Relaxed point defects in In2SnO5 (Pnma)

Each is one defect in a periodic cell, named by the atoms that it adds and removes. Nearby atoms may have rearranged, and its site needn't be the most stable one. Unless it was free, the lattice is the bulk crystal's, which may come from another functional.

Ru in place of one In atom (In31O80RuSn16, charge -1, atomic moments summing to 1.7 μB), loosely relaxed in r2SCAN:
128
Lattice="7.239 -7.3509 0 7.239 7.3509 0 0 0 15.129" pbc="T T T"
O 8.257 -4.594 0.074
O 1.023 -0.925 0.096
O 8.271 -0.925 0.114
O 8.27 2.76 0.116
O 4.132 -0.919 0.619
O 11.381 -0.927 0.594
O 4.133 2.756 0.615
O 11.378 2.764 0.6
Sn 4.494 -2.752 1.096
Sn 11.733 -2.761 1.094
Sn 4.497 0.919 1.102
Sn 11.722 0.918 1.083
In 7.899 -6.436 1.371
In 7.902 -2.757 1.374
In 7.896 0.916 1.389
In 7.901 4.591 1.381
O 2.797 -2.767 2.309
O 10.035 -2.746 2.304
O 2.792 0.92 2.306
O 10.033 0.918 2.302
O 5.81 -2.761 2.613
O 5.817 0.92 2.612
O 13.056 0.918 2.583
O 5.808 4.599 2.614
O 7.896 -4.59 2.751
O 7.889 -0.926 2.774
O 7.888 2.766 2.777
O 7.893 6.429 2.763
In 9.797 -4.588 3.607
In 2.557 -0.919 3.609
In 9.784 -0.902 3.634
In 9.785 2.746 3.634
In 6.164 -4.591 3.91
In 6.178 -0.923 3.945
In 13.4 -0.917 3.914
In 6.176 2.767 3.946
O 4.278 -0.929 4.779
O 11.512 -0.89 4.791
O 11.514 2.73 4.79
O 4.276 2.768 4.781
O 2.214 0.923 4.937
O 9.394 0.922 4.932
O 9.441 -2.758 4.959
O 9.442 4.601 4.964
O 6.452 -6.429 5.21
O 6.432 -2.792 5.275
O 6.406 0.923 5.253
O 6.429 4.634 5.279
In 4.269 -2.765 6.16
In 11.505 -2.746 6.161
In 4.31 0.918 6.172
In 11.591 0.924 6.221
Sn 8.125 -6.432 6.428
Sn 8.13 -2.77 6.48
Sn 8.114 0.923 6.464
Sn 8.128 4.613 6.483
O 7.733 -0.927 6.927
O 7.732 2.771 6.933
O 7.839 -4.612 7.023
O 7.829 6.453 7.028
O 4.68 -0.965 7.435
O 4.676 2.805 7.44
O 4.669 -4.521 7.457
O 11.906 -0.982 7.454
O 9.818 -2.753 7.697
O 2.621 0.905 7.661
O 9.842 0.924 7.665
O 9.816 4.6 7.7
O 6.478 -6.427 8.007
O 6.674 0.921 8.163
O 6.865 -2.778 8.373
O 6.869 4.624 8.387
Sn 6.37 -4.62 8.715
Sn 6.358 -0.927 8.667
Sn 13.602 -0.884 8.708
Sn 6.36 2.769 8.672
In 2.955 -0.893 8.959
In 10.196 -0.919 8.965
In 2.944 2.74 8.961
In 10.198 2.769 8.967
O 8.046 -4.755 9.934
O 8.061 -0.878 9.878
O 8.069 2.717 9.88
O 0.794 -0.735 9.96
O 5.004 -4.581 10.179
O 5.013 -0.894 10.158
O 12.247 -0.929 10.177
O 5.028 2.741 10.168
O 10.175 -2.77 10.345
O 2.933 -2.717 10.346
O 10.212 0.92 10.343
O 2.905 0.961 10.355
In 8.26 -2.786 11.13
In 8.264 4.614 11.148
Ru 1.099 0.91 11.243
In 8.302 0.916 11.192
In 4.664 -2.751 11.505
In 4.655 0.92 11.49
In 11.946 0.915 11.496
In 4.664 4.587 11.502
O 6.615 -6.464 12.308
O 6.576 -2.781 12.335
O 6.566 0.917 12.345
O 6.569 4.59 12.334
O 8.644 -4.708 12.448
O 8.633 -0.939 12.507
O 1.383 -0.848 12.477
O 8.641 2.768 12.509
O 4.43 -0.916 12.8
O 11.665 -0.914 12.806
O 11.671 2.747 12.811
O 4.428 2.752 12.802
In 6.55 -4.612 13.71
In 6.569 -0.916 13.723
In 6.568 2.752 13.726
In 6.562 6.446 13.707
Sn 2.712 -0.901 13.982
Sn 9.963 -0.926 14.004
Sn 2.715 2.731 13.978
Sn 9.965 2.76 14.009
O 10.309 -2.776 14.454
O 3.079 -2.742 14.457
O 3.085 0.915 14.519
O 10.296 0.917 14.501
O 6.192 -2.754 14.998
O 6.198 0.918 15.008
O 13.42 0.923 14.986
O 6.194 4.592 14.998

Ru in place of one In atom (In31O80RuSn16, charge +1, atomic moments summing to 1.9 μB), loosely relaxed in r2SCAN:
128
Lattice="7.239 -7.3509 0 7.239 7.3509 0 0 0 15.129" pbc="T T T"
O 8.257 -4.58 0.069
O 1.015 -0.939 0.07
O 8.291 -0.921 0.123
O 8.29 2.754 0.123
O 4.105 -0.919 0.64
O 11.443 -0.928 0.562
O 4.108 2.754 0.64
O 11.439 2.764 0.562
Sn 4.498 -2.751 1.101
Sn 11.738 -2.763 1.103
Sn 4.499 0.918 1.115
Sn 11.731 0.919 1.074
In 7.914 -6.435 1.365
In 7.906 -2.746 1.388
In 7.902 0.916 1.398
In 7.906 4.578 1.39
O 2.801 -2.786 2.306
O 10.041 -2.729 2.307
O 2.789 0.919 2.319
O 10.053 0.918 2.298
O 5.82 -2.761 2.613
O 5.821 0.918 2.618
O 13.083 0.92 2.555
O 5.821 4.598 2.614
O 7.909 -4.588 2.751
O 7.893 -0.92 2.783
O 7.893 2.755 2.784
O 7.909 6.425 2.753
In 9.803 -4.588 3.613
In 2.565 -0.923 3.613
In 9.789 -0.899 3.639
In 9.789 2.739 3.638
In 6.176 -4.594 3.904
In 6.181 -0.925 3.949
In 13.415 -0.914 3.905
In 6.18 2.763 3.95
O 4.283 -0.935 4.779
O 11.526 -0.882 4.781
O 11.526 2.722 4.78
O 4.282 2.772 4.78
O 9.399 0.919 4.944
O 9.447 -2.757 4.967
O 2.238 0.918 4.983
O 9.446 4.595 4.967
O 6.472 -6.43 5.213
O 6.438 -2.805 5.285
O 6.409 0.918 5.258
O 6.435 4.643 5.283
In 4.268 -2.771 6.147
In 11.505 -2.743 6.147
In 4.314 0.917 6.174
In 11.593 0.921 6.215
Sn 8.126 -6.433 6.453
Sn 8.134 -2.778 6.485
Sn 8.108 0.918 6.471
Sn 8.13 4.612 6.485
O 7.726 -0.937 6.938
O 7.724 2.772 6.938
O 7.878 -4.613 7.074
O 7.875 6.449 7.071
O 4.666 -4.526 7.446
O 4.68 -0.971 7.432
O 11.903 -0.985 7.445
O 4.68 2.808 7.431
O 9.824 -2.741 7.7
O 2.634 0.917 7.738
O 9.838 0.92 7.664
O 9.822 4.577 7.699
O 6.472 -6.432 8.002
O 6.673 0.918 8.171
O 6.885 -2.788 8.429
O 6.881 4.624 8.427
Sn 6.348 -4.629 8.699
Sn 6.356 -0.928 8.668
Sn 13.585 -0.884 8.698
Sn 6.355 2.763 8.668
In 2.955 -0.93 8.932
In 2.956 2.766 8.932
In 10.186 -0.918 8.956
In 10.186 2.759 8.958
O 8.053 -0.883 9.891
O 8.053 2.718 9.891
O 8.017 -4.802 9.976
O 0.776 -0.714 9.975
O 4.991 -4.582 10.172
O 4.983 -0.873 10.151
O 12.229 -0.936 10.172
O 4.984 2.705 10.152
O 10.165 -2.801 10.347
O 2.923 -2.715 10.348
O 10.194 0.918 10.332
O 2.847 0.916 10.466
In 8.262 -2.771 11.142
In 8.259 4.606 11.143
Ru 1.081 0.916 11.241
In 8.302 0.916 11.194
In 4.657 -2.749 11.507
In 4.681 0.914 11.513
In 11.913 0.915 11.479
In 4.659 4.58 11.506
O 6.64 -6.435 12.205
O 6.576 -2.787 12.334
O 6.575 4.619 12.336
O 6.584 0.915 12.359
O 8.661 -4.741 12.451
O 8.645 -0.941 12.516
O 1.42 -0.776 12.451
O 8.645 2.775 12.516
O 4.442 -0.914 12.806
O 11.692 -0.893 12.8
O 4.443 2.746 12.804
O 11.693 2.725 12.8
In 6.586 -0.912 13.736
In 6.587 2.745 13.737
In 6.534 -4.574 13.751
In 6.531 6.407 13.752
Sn 2.725 -0.901 13.997
Sn 9.977 -0.921 14.011
Sn 2.729 2.737 13.997
Sn 9.977 2.757 14.01
O 10.345 -2.769 14.434
O 3.104 -2.746 14.433
O 3.082 0.918 14.524
O 10.311 0.918 14.5
O 13.44 0.917 14.931
O 6.2 -2.723 15.005
O 6.199 0.916 15.019
O 6.2 4.555 15.005

Ru in place of one In atom (In31O80RuSn16, charge +3, atomic moments summing to 1.9 μB), loosely relaxed in r2SCAN:
128
Lattice="7.239 -7.3509 0 7.239 7.3509 0 0 0 15.129" pbc="T T T"
O 8.345 -0.838 0.129
O 8.334 2.716 0.119
O 11.686 -0.932 0.414
O 4.532 -4.559 0.453
O 3.989 -0.889 0.696
O 3.999 2.738 0.684
Sn 11.786 0.92 1.047
Sn 11.73 -2.768 1.095
Sn 4.475 -2.717 1.143
Sn 4.483 0.92 1.174
In 8.019 -6.452 1.25
In 7.925 -2.661 1.397
In 7.898 0.933 1.406
In 7.904 4.53 1.39
O 10.063 -2.645 2.281
O 10.121 0.936 2.261
O 10.045 4.493 2.306
O 2.806 0.923 2.407
O 13.135 0.915 2.52
O 5.812 -2.743 2.644
O 5.832 0.919 2.636
O 5.838 4.596 2.592
O 7.945 -4.555 2.668
O 7.948 6.414 2.699
O 7.91 -0.891 2.787
O 7.907 2.732 2.783
In 9.807 -4.588 3.605
In 2.557 -0.916 3.641
In 9.824 -0.85 3.623
In 9.806 2.711 3.65
In 6.205 -4.608 3.847
In 6.188 -0.92 3.948
In 13.45 -0.896 3.863
In 6.2 2.763 3.949
O 4.286 -0.932 4.794
O 11.565 -0.846 4.756
O 11.556 2.706 4.777
O 4.3 2.775 4.766
O 9.516 -2.747 4.921
O 9.344 0.909 4.929
O 9.474 4.589 4.946
O 2.221 0.959 5.036
O 6.51 -6.393 5.196
O 6.495 -2.816 5.278
O 6.406 0.899 5.267
O 6.469 4.646 5.269
In 4.28 -2.78 6.115
In 11.547 -2.736 6.106
In 4.328 0.928 6.179
In 11.641 0.934 6.202
Sn 8.216 -2.78 6.403
Sn 8.102 -6.399 6.504
Sn 8.078 0.906 6.494
Sn 8.17 4.617 6.454
O 7.714 -1.002 7.025
O 7.706 2.798 6.966
O 7.799 6.436 7.065
O 7.83 -4.538 7.187
O 4.702 -1.043 7.45
O 11.907 -1.011 7.404
O 4.681 2.86 7.431
O 4.693 -4.46 7.452
O 9.85 0.933 7.62
O 9.826 -2.734 7.699
O 2.634 0.917 7.734
O 9.816 4.589 7.688
O 6.4 -6.423 7.964
O 6.557 0.918 8.081
Sn 6.315 -4.628 8.737
Sn 6.359 -0.934 8.679
Sn 13.546 -0.894 8.665
Sn 6.35 2.772 8.665
O 6.965 4.633 8.747
In 2.992 -0.943 8.931
In 10.179 -0.888 8.925
In 2.962 2.762 8.939
In 10.179 2.757 8.948
O 6.904 -2.795 9.084
O 8.087 -0.706 9.844
O 0.779 -0.601 9.924
O 8.061 2.643 9.867
O 7.944 -5.034 10.025
O 12.161 -0.969 10.123
O 4.931 -4.615 10.183
O 5 -0.853 10.185
O 4.964 2.704 10.157
O 2.896 -2.693 10.34
O 10.195 0.923 10.311
O 10.045 -2.884 10.386
O 2.852 0.869 10.412
In 8.106 -2.579 10.993
In 8.186 4.569 11.035
In 8.311 0.964 11.206
Ru 1.105 0.833 11.263
In 4.669 -2.735 11.479
In 4.661 0.911 11.507
In 11.898 0.914 11.45
In 4.611 4.561 11.472
O 6.666 -6.754 11.99
O 1.592 -0.773 12.348
O 6.547 4.639 12.305
O 8.84 -5.171 12.42
O 6.594 -2.848 12.375
O 6.569 0.96 12.365
O 8.592 -0.888 12.515
O 8.633 2.801 12.502
O 11.637 -0.894 12.743
O 4.376 2.69 12.829
O 11.694 2.718 12.779
O 4.447 -0.858 12.863
In 6.592 -0.834 13.744
In 6.595 2.719 13.718
In 6.369 6.301 13.842
In 6.288 -4.401 14.002
Sn 2.717 -0.909 14.026
Sn 9.967 -0.895 13.98
Sn 9.97 2.763 13.979
Sn 2.728 2.727 14.067
O 3.177 -2.766 14.443
O 10.361 -2.747 14.406
O 10.4 0.94 14.506
O 2.683 0.906 14.777
O 13.541 0.917 14.842
O 6.145 0.939 15.041
O 6.163 4.402 14.995
O 8.176 -4.39 15.088
O 6.18 -2.501 15.072
O 8.178 6.24 15.115

Ru in place of one In atom (In31O80RuSn16, charge -3), loosely relaxed in r2SCAN:
128
Lattice="7.239 -7.3509 0 7.239 7.3509 0 0 0 15.129" pbc="T T T"
O 8.269 -4.608 0.109
O 1.029 -0.911 0.108
O 8.261 -0.926 0.115
O 8.26 2.758 0.117
O 4.155 -0.919 0.605
O 11.347 -0.926 0.621
O 4.158 2.758 0.604
O 11.349 2.763 0.62
Sn 4.491 -2.752 1.099
Sn 11.731 -2.76 1.101
Sn 4.497 0.919 1.103
Sn 11.716 0.919 1.102
In 7.891 -6.435 1.387
In 7.903 -2.765 1.378
In 7.893 0.916 1.393
In 7.905 4.599 1.377
O 2.795 -2.756 2.315
O 10.035 -2.759 2.314
O 2.797 0.919 2.3
O 10.021 0.918 2.312
O 5.797 -2.762 2.625
O 5.819 0.919 2.614
O 13.029 0.918 2.618
O 5.798 4.597 2.625
O 7.883 -4.592 2.767
O 7.886 -0.933 2.777
O 7.885 2.773 2.778
O 7.883 6.431 2.766
In 9.792 -4.591 3.612
In 2.552 -0.918 3.612
In 9.782 -0.907 3.644
In 9.782 2.749 3.642
In 6.152 -4.59 3.923
In 6.175 -0.927 3.95
In 13.391 -0.92 3.925
In 6.173 2.767 3.951
O 4.273 -0.925 4.792
O 11.506 -0.898 4.814
O 11.505 2.732 4.814
O 4.271 2.759 4.793
O 2.184 0.92 4.895
O 9.391 0.921 4.934
O 9.434 -2.761 4.961
O 9.432 4.603 4.961
O 6.439 -6.431 5.22
O 6.425 -2.788 5.282
O 6.409 0.92 5.259
O 6.423 4.628 5.283
In 4.272 -2.767 6.179
In 11.509 -2.75 6.178
In 4.315 0.917 6.172
In 11.608 0.919 6.253
Sn 8.127 -6.434 6.408
Sn 8.126 -2.775 6.483
Sn 8.121 0.919 6.469
Sn 8.125 4.611 6.484
O 7.734 -0.928 6.931
O 7.729 2.765 6.932
O 7.829 -4.619 7.015
O 7.828 6.454 7.017
O 4.679 -4.524 7.482
O 4.685 -0.961 7.452
O 11.918 -0.99 7.483
O 4.685 2.8 7.452
O 2.623 0.918 7.598
O 9.818 -2.755 7.695
O 9.846 0.918 7.676
O 9.818 4.586 7.695
O 6.474 -6.434 8.003
O 6.681 0.917 8.179
O 6.851 -2.786 8.342
O 6.857 4.619 8.355
Sn 6.398 -4.634 8.734
Sn 6.367 -0.936 8.68
Sn 6.364 2.768 8.681
Sn 6.398 6.468 8.735
In 2.942 -0.889 8.96
In 10.215 -0.929 8.981
In 2.94 2.722 8.959
In 10.214 2.764 8.983
O 8.08 -4.738 9.935
O 8.077 -0.886 9.878
O 0.842 -0.778 9.936
O 8.074 2.714 9.88
O 5.033 -4.589 10.196
O 5.047 -0.93 10.185
O 12.275 -0.933 10.197
O 5.044 2.758 10.185
O 10.188 -2.761 10.348
O 2.948 0.916 10.274
O 2.945 -2.757 10.35
O 10.226 0.916 10.358
In 8.277 -2.791 11.156
In 8.306 0.915 11.196
In 8.27 4.622 11.152
Ru 1.118 0.916 11.252
In 4.669 -2.753 11.508
In 4.632 0.916 11.486
In 11.967 0.915 11.504
In 4.67 4.585 11.509
O 6.572 -2.741 12.344
O 6.55 0.915 12.334
O 6.571 4.574 12.344
O 6.594 -6.432 12.377
O 8.604 -4.645 12.486
O 1.359 -0.868 12.486
O 8.637 -0.922 12.512
O 8.632 2.757 12.514
O 4.41 -0.918 12.803
O 11.66 -0.934 12.82
O 4.412 2.752 12.804
O 11.657 2.77 12.817
In 6.574 -4.626 13.703
In 6.56 -0.916 13.723
In 6.561 2.754 13.724
In 6.573 6.464 13.703
Sn 2.701 -0.896 13.976
Sn 9.962 -0.928 14.012
Sn 2.702 2.732 13.979
Sn 9.96 2.765 14.01
O 10.284 -2.779 14.487
O 3.041 -2.737 14.491
O 3.082 0.917 14.528
O 10.293 0.918 14.506
O 6.191 -2.77 15.006
O 6.197 0.919 15.002
O 13.413 0.917 15.036
O 6.191 4.609 15.007

Ru in place of one In atom (In31O80RuSn16, atomic moments summing to 1 μB), loosely relaxed in r2SCAN:
128
Lattice="7.239 -7.3509 0 7.239 7.3509 0 0 0 15.129" pbc="T T T"
O 8.255 -4.592 0.078
O 1.024 -0.925 0.101
O 8.272 -0.923 0.12
O 8.271 2.759 0.12
O 4.129 -0.918 0.627
O 11.384 -0.927 0.597
O 4.127 2.757 0.624
O 11.382 2.764 0.601
Sn 4.494 -2.751 1.095
Sn 11.733 -2.761 1.092
Sn 4.497 0.919 1.101
Sn 11.722 0.919 1.081
In 7.899 -6.435 1.372
In 7.903 -2.755 1.374
In 7.895 0.917 1.389
In 7.901 4.591 1.381
O 2.797 -2.768 2.31
O 10.035 -2.743 2.307
O 2.791 0.92 2.309
O 10.033 0.919 2.302
O 5.811 -2.761 2.611
O 5.818 0.921 2.611
O 13.056 0.918 2.581
O 5.808 4.6 2.611
O 7.896 -4.59 2.754
O 7.887 -0.926 2.779
O 7.888 2.765 2.78
O 7.894 6.428 2.766
In 9.797 -4.587 3.606
In 2.558 -0.919 3.608
In 9.783 -0.902 3.635
In 9.785 2.745 3.634
In 6.162 -4.59 3.908
In 6.177 -0.923 3.945
In 13.4 -0.917 3.914
In 6.176 2.767 3.944
O 4.277 -0.93 4.775
O 11.513 -0.888 4.788
O 11.514 2.729 4.786
O 4.277 2.77 4.778
O 2.215 0.923 4.939
O 9.393 0.922 4.933
O 9.443 -2.759 4.962
O 9.443 4.6 4.966
O 6.453 -6.428 5.208
O 6.433 -2.794 5.273
O 6.405 0.922 5.253
O 6.43 4.632 5.277
In 4.269 -2.765 6.16
In 11.505 -2.747 6.161
In 4.309 0.917 6.171
In 11.593 0.924 6.223
Sn 8.125 -6.433 6.428
Sn 8.13 -2.77 6.482
Sn 8.114 0.923 6.465
Sn 8.128 4.612 6.484
O 7.734 -0.927 6.923
O 7.734 2.771 6.93
O 7.841 -4.613 7.02
O 7.825 6.452 7.021
O 4.681 -0.965 7.429
O 11.906 -0.984 7.45
O 4.676 2.801 7.436
O 4.669 -4.522 7.452
O 9.819 -2.752 7.698
O 2.622 0.903 7.661
O 9.844 0.924 7.665
O 9.817 4.601 7.701
O 6.476 -6.427 8.005
O 6.676 0.921 8.163
O 6.863 -2.779 8.37
O 6.869 4.622 8.385
Sn 6.37 -4.62 8.712
Sn 6.359 -0.927 8.664
Sn 13.603 -0.886 8.704
Sn 6.36 2.768 8.669
In 2.956 -0.894 8.96
In 10.198 -0.92 8.967
In 2.944 2.74 8.961
In 10.199 2.768 8.968
O 8.045 -4.753 9.936
O 8.061 -0.879 9.878
O 8.071 2.717 9.878
O 0.794 -0.736 9.958
O 5.002 -4.581 10.174
O 5.01 -0.892 10.153
O 12.246 -0.927 10.172
O 5.029 2.743 10.166
O 10.175 -2.771 10.347
O 2.932 -2.717 10.347
O 10.212 0.918 10.343
O 2.904 0.961 10.356
In 8.26 -2.785 11.133
In 8.264 4.613 11.146
Ru 1.098 0.91 11.246
In 8.303 0.916 11.192
In 4.663 -2.75 11.504
In 4.654 0.922 11.49
In 11.944 0.915 11.496
In 4.664 4.587 11.501
O 6.613 -6.462 12.31
O 6.574 -2.779 12.333
O 6.565 0.918 12.343
O 6.569 4.59 12.332
O 8.641 -4.705 12.452
O 8.63 -0.937 12.513
O 1.382 -0.85 12.481
O 8.639 2.766 12.512
O 4.43 -0.916 12.8
O 11.664 -0.917 12.805
O 11.672 2.747 12.81
O 4.427 2.751 12.803
In 6.548 -4.61 13.712
In 6.572 -0.914 13.722
In 6.57 2.752 13.724
In 6.563 6.445 13.706
Sn 2.712 -0.901 13.985
Sn 9.963 -0.925 14.007
Sn 2.714 2.733 13.982
Sn 9.965 2.76 14.011
O 10.308 -2.775 14.458
O 3.081 -2.742 14.457
O 3.085 0.916 14.52
O 10.3 0.917 14.5
O 6.194 -2.749 14.998
O 6.199 0.918 15.007
O 13.423 0.923 14.986
O 6.196 4.589 14.998

Ru in place of one In atom (In31O80RuSn16, charge +2, atomic moments summing to 2.8 μB), loosely relaxed in r2SCAN:
128
Lattice="7.239 -7.3509 0 7.239 7.3509 0 0 0 15.129" pbc="T T T"
O 8.242 -4.601 0.017
O 1.023 -0.927 0.05
O 8.3 -0.909 0.119
O 8.294 2.753 0.118
O 11.431 -0.925 0.55
O 11.552 2.764 0.475
O 4.064 -0.926 0.698
O 4.074 2.76 0.681
Sn 4.499 -2.76 1.106
Sn 11.736 -2.755 1.096
Sn 4.516 0.917 1.098
Sn 11.731 0.92 1.055
In 7.904 -6.441 1.351
In 7.929 -2.735 1.371
In 7.905 0.92 1.384
In 7.923 4.571 1.376
O 2.812 -2.827 2.304
O 10.042 -2.714 2.304
O 2.788 0.92 2.313
O 10.066 0.938 2.287
O 13.087 0.918 2.545
O 5.822 -2.767 2.619
O 5.814 0.92 2.623
O 5.814 4.606 2.615
O 7.917 -4.584 2.723
O 7.92 6.413 2.737
O 7.9 -0.912 2.771
O 7.895 2.757 2.775
In 9.818 -4.603 3.577
In 2.584 -0.91 3.576
In 9.797 -0.877 3.621
In 9.794 2.713 3.632
In 6.184 -4.6 3.884
In 6.185 -0.914 3.922
In 13.419 -0.91 3.884
In 6.178 2.758 3.92
O 4.291 -0.923 4.774
O 11.531 -0.863 4.779
O 11.537 2.699 4.782
O 4.286 2.759 4.775
O 9.491 -2.76 4.927
O 9.333 0.92 4.935
O 9.499 4.597 4.925
O 2.208 0.914 5.013
O 6.488 -6.436 5.212
O 6.467 -2.8 5.278
O 6.408 0.923 5.26
O 6.468 4.64 5.277
In 4.285 -2.769 6.118
In 11.516 -2.749 6.117
In 4.333 0.919 6.177
In 11.628 0.917 6.216
Sn 8.194 -2.782 6.417
Sn 8.198 4.62 6.409
Sn 8.101 -6.437 6.499
Sn 8.073 0.923 6.495
O 7.716 -0.986 6.999
O 7.713 2.831 7.009
O 7.786 -4.568 7.106
O 7.786 6.396 7.121
O 4.675 -4.472 7.44
O 4.7 -1.027 7.438
O 11.916 -1.045 7.44
O 4.699 2.865 7.438
O 9.851 0.92 7.626
O 9.814 -2.761 7.688
O 2.629 0.916 7.73
O 9.816 4.596 7.688
O 6.392 -6.434 7.965
O 6.556 0.917 8.061
Sn 6.314 -4.624 8.706
Sn 6.369 -0.932 8.678
Sn 13.55 -0.891 8.714
Sn 6.36 2.764 8.684
O 6.947 -2.798 8.954
In 2.998 -0.924 8.958
In 10.182 -0.904 8.952
In 10.181 2.744 8.953
In 2.992 2.755 8.955
O 6.92 4.63 8.997
O 8.085 2.572 9.85
O 8.09 -0.745 9.851
O 8.003 -4.97 9.961
O 0.737 -0.535 9.979
O 4.938 -4.588 10.16
O 4.998 -0.862 10.163
O 12.166 -0.916 10.164
O 4.974 2.673 10.159
O 10.111 -2.838 10.344
O 2.864 -2.675 10.347
O 10.207 0.924 10.329
O 2.881 0.878 10.467
In 8.159 -2.685 10.985
In 8.149 4.514 10.98
In 8.325 0.914 11.235
Ru 1.107 0.925 11.262
In 4.661 -2.753 11.473
In 11.909 0.918 11.477
In 4.65 4.592 11.485
In 4.679 0.911 11.551
O 6.629 -6.394 12.194
O 6.604 -2.863 12.316
O 6.593 4.684 12.308
O 8.781 -4.89 12.404
O 6.578 0.909 12.384
O 8.624 -0.947 12.503
O 1.452 -0.637 12.464
O 8.605 2.786 12.5
O 4.46 -0.968 12.813
O 11.679 -0.9 12.796
O 11.656 2.75 12.778
O 4.476 2.793 12.815
In 6.604 -0.917 13.73
In 6.59 2.755 13.733
In 6.525 6.414 13.737
In 6.448 -4.572 13.787
Sn 2.746 -0.901 14.007
Sn 9.969 -0.922 13.995
Sn 2.751 2.729 14.005
Sn 9.956 2.766 13.981
O 10.306 -2.771 14.454
O 3.063 -2.75 14.479
O 3.209 0.914 14.468
O 10.302 0.928 14.484
O 13.437 0.89 14.921
O 6.208 -2.694 15.005
O 6.209 0.918 15.029
O 6.201 4.56 15

Ru in place of one In atom (In31O80RuSn16, charge +3, atomic moments summing to 1.8 μB), loosely relaxed in HSE06:
128
Lattice="7.239 -7.3509 0 7.239 7.3509 0 0 0 15.129" pbc="T T T"
O 6.177 -2.452 0.004
O 8.365 -0.824 0.102
O 8.303 2.713 0.098
O 8.197 6.218 0.105
O 4.627 -4.547 0.51
O 11.536 -0.932 0.469
O 4 2.74 0.642
O 3.984 -0.876 0.718
Sn 11.823 0.917 1.031
Sn 4.513 4.578 1.053
Sn 4.471 -2.703 1.182
Sn 4.462 0.93 1.197
In 8.012 -6.507 1.283
In 7.946 -2.65 1.395
In 7.906 0.932 1.398
In 7.907 4.517 1.415
O 10.085 -2.66 2.257
O 10.166 0.971 2.267
O 10.045 4.481 2.341
O 2.795 0.921 2.431
O 13.21 0.904 2.473
O 5.881 4.586 2.518
O 5.82 0.91 2.634
O 7.954 -4.514 2.677
O 5.776 -2.718 2.696
O 7.921 -0.889 2.772
O 7.917 2.701 2.786
O 7.977 6.405 2.781
In 9.818 -4.574 3.599
In 9.852 -0.841 3.57
In 2.56 -0.936 3.702
In 9.804 2.711 3.676
In 6.226 -4.576 3.87
In 13.469 -0.888 3.856
In 6.205 2.75 3.926
In 6.186 -0.928 3.955
O 11.593 -0.811 4.685
O 4.324 2.79 4.712
O 4.28 -0.94 4.844
O 11.562 2.715 4.802
O 9.587 -2.727 4.943
O 9.349 0.871 4.921
O 9.459 4.575 5.009
O 2.25 1.021 5.092
O 6.534 -6.329 5.211
O 6.45 4.648 5.197
O 6.553 -2.803 5.274
O 6.392 0.847 5.266
In 11.614 -2.713 6.102
In 4.238 -2.781 6.155
In 11.638 0.946 6.151
In 4.293 0.955 6.159
Sn 8.267 -2.763 6.384
Sn 8.111 -6.366 6.542
Sn 8.074 0.882 6.47
Sn 8.075 4.606 6.479
O 7.682 2.745 6.872
O 7.846 6.469 7.014
O 7.746 -1.018 7.059
O 7.876 -4.488 7.234
O 11.896 -0.896 7.319
O 4.616 2.8 7.359
O 4.732 -4.404 7.514
O 4.693 -1.118 7.534
O 9.852 1.001 7.588
O 9.859 -2.678 7.732
O 9.736 4.552 7.718
O 2.633 0.916 7.806
O 6.46 -6.415 8.023
O 6.577 0.896 8.097
O 6.64 4.609 8.158
Sn 6.288 2.747 8.613
Sn 6.379 -0.952 8.697
Sn 13.529 -0.906 8.657
Sn 6.363 -4.612 8.771
In 10.188 -0.778 8.824
In 2.925 -1.01 8.907
In 2.926 2.815 8.893
In 10.209 2.809 8.946
O 6.941 -2.796 9.24
O 8.162 -0.624 9.806
O 8.083 -5.24 9.926
O 7.949 2.811 9.852
O 7.963 6.488 9.915
O 12.04 -1.055 10.026
O 4.866 2.628 10.079
O 5.037 -4.625 10.243
O 5.133 -0.852 10.266
O 10.185 1.067 10.286
O 2.962 -2.719 10.373
O 9.967 -3.063 10.527
O 2.787 0.467 10.569
In 8.151 -2.354 11.078
Ru 1.101 0.786 11.247
In 8.293 1.07 11.167
In 8.249 4.602 11.153
In 4.747 -2.726 11.469
In 4.674 0.874 11.511
In 11.851 0.946 11.467
In 4.544 4.544 11.486
O 13.887 0.521 11.738
O 6.471 4.547 12.26
O 8.792 -5.29 12.41
O 6.637 -2.75 12.44
O 6.586 0.987 12.374
O 1.351 -0.876 12.544
O 8.664 -0.75 12.508
O 8.669 2.849 12.493
O 11.683 -0.826 12.731
O 4.321 2.596 12.806
O 11.725 2.758 12.812
O 4.399 -0.853 12.899
In 6.541 2.72 13.724
In 6.514 6.29 13.741
In 6.585 -0.805 13.78
Sn 10.015 -0.868 13.993
Sn 9.964 2.78 13.982
In 6.278 -4.357 14.066
Sn 2.702 -0.924 14.08
Sn 2.704 2.709 14.054
O 10.405 -2.759 14.235
O 3.164 -2.781 14.527
O 10.432 0.985 14.506
O 2.605 0.904 14.803
O 13.561 0.878 14.804
O 6.147 4.448 14.931
O 8.18 -4.325 15.057
O 6.13 0.948 15.06
